Relaxed crystal structures

SmBO3 (Pnma), relaxed in r2SCAN:
{"group": "Pmcn", "cell": {"a": 5.008, "b": 7.967, "c": 5.657}, "sites": [["Sm", "4c", 0.25, 0.4149, 0.7589], ["B", "4c", 0.25, 0.7636, 0.9179], ["O", "4c", 0.25, 0.9341, 0.9019], ["O", "8d", 0.4857, 0.6763, 0.913]]}

PrSmAl2O6 (R32), relaxed in r2SCAN:
{"group": "R32", "cell": {"a": 5.33, "c": 12.895}, "sites": [["Sm", "3a", 0, 0, 0], ["Pr", "3b", 0, 0, 0.5], ["Al", "6c", 0, 0, 0.2498], ["O", "9d", 0.5559, 0, 0], ["O", "9e", 0.4535, 0, 0.5]]}

NdSmAl2O6 (R32), relaxed in r2SCAN:
{"group": "R32", "cell": {"a": 5.32, "c": 12.852}, "sites": [["Sm", "3a", 0, 0, 0], ["Nd", "3b", 0, 0, 0.5], ["Al", "6c", 0, 0, 0.2499], ["O", "9d", 0.557, 0, 0], ["O", "9e", 0.4489, 0, 0.5]]}

CaSmAlSiO6 (R3), relaxed in r2SCAN:
{"group": "R3", "cell": {"a": 5.184, "c": 12.599}, "sites": [["Sm", "3a", 0, 0, 0], ["Ca", "3a", 0, 0, 0.5004], ["Al", "3a", 0, 0, 0.2501], ["Si", "3a", 0, 0, 0.7503], ["O", "9b", 0.5466, 0.0101, 0.0022], ["O", "9b", 0.4545, 0.99, 0.498]]}

SmDyAl2O6 (Pmn21), relaxed in r2SCAN:
{"group": "Pmn2_1", "cell": {"a": 7.425, "b": 5.309, "c": 5.228}, "sites": [["Sm", "2a", 0, 0.7878, 0.991], ["Dy", "2a", 0, 0.298, 0.5112], ["Al", "4b", 0.7498, 0.7512, 0.4994], ["O", "2a", 0, 0.2357, 0.0821], ["O", "2a", 0, 0.7311, 0.4294], ["O", "4b", 0.7929, 0.0401, 0.7095], ["O", "4b", 0.7114, 0.4674, 0.2814]]}
